Relaxed surfaces of InN (P63mc)

Miller indices refer to the conventional cell with roughly a = 3.5 Å, c = 5.7 Å. A slab's termination, or an adsorbate's site, needn't be the most stable one. Unless it was free, the lattice is the bulk crystal's, which may come from another functional.

A (10-10) slab (6 In and 6 N atoms), relaxed in RPBE:
12
Lattice="3.6108 0 0 0 5.8361 0 0 0 21.6364" pbc="T T F"
N 1.805 2.198 7.151
In 1.805 0.146 7.47
In 0 2.87 8.09
N 0 5.064 8.212
N 0 2.166 10.275
In 0 5.798 10.381
In 1.805 2.88 11.256
N 1.805 5.084 11.361
N 1.805 2.146 13.424
In 1.805 5.788 13.546
In 0 3.064 14.166
N 0 5.116 14.486
